Relaxed crystal structures

HfRuGa (P-62m), relaxed in r2SCAN:
{"group": "P-62m", "cell": {"a": 7.262, "c": 3.248}, "sites": [["Hf", "3f", 0.3902, 0, 0], ["Ga", "3g", 0.7249, 0, 0.5], ["Ru", "1a", 0, 0, 0], ["Ru", "2d", "1/3", "2/3", 0.5]]}

HfRuGa (P-62m), relaxed in PBEsol:
{"group": "P-62m", "cell": {"a": 7.004, "c": 3.352}, "sites": [["Hf", "3f", 0.4024, 0, 0], ["Ru", "3g", 0.7403, 0, 0.5], ["Ga", "1a", 0, 0, 0], ["Ga", "2d", "1/3", "2/3", 0.5]]}

Hf5VSi4 (P4/m), relaxed in r2SCAN:
{"group": "P4/m", "cell": {"a": 6.828, "c": 3.704}, "sites": [["Hf", "1a", 0, 0, 0], ["Hf", "4k", 0.1783, 0.3305, 0.5], ["V", "1c", 0.5, 0.5, 0], ["Si", "4j", 0.1282, 0.6232, 0]]}

Hf2ZrPb (Cmcm), relaxed in r2SCAN:
{"group": "Cmcm", "cell": {"a": 4.244, "b": 20.841, "c": 4.231}, "sites": [["Hf", "4c", 0, 0.0523, 0.25], ["Hf", "4c", 0, 0.446, 0.25], ["Zr", "4c", 0, 0.6938, 0.25], ["Pb", "4c", 0, 0.8359, 0.25]]}

Hf2ZrPb (Cmcm), relaxed in r2SCAN:
{"group": "Cmcm", "cell": {"a": 6.675, "b": 10.403, "c": 5.163}, "sites": [["Hf", "8g", 0.2675, 0.0922, 0.25], ["Zr", "4c", 0, 0.8659, 0.25], ["Pb", "4c", 0, 0.3304, 0.25]]}

Hf3Zr (P63/mmc), relaxed in r2SCAN:
{"group": "P6_3/mmc", "cell": {"a": 6.42, "c": 5.074}, "sites": [["Hf", "6h", 0.834, 0.668, 0.25], ["Zr", "2c", "1/3", "2/3", 0.25]]}
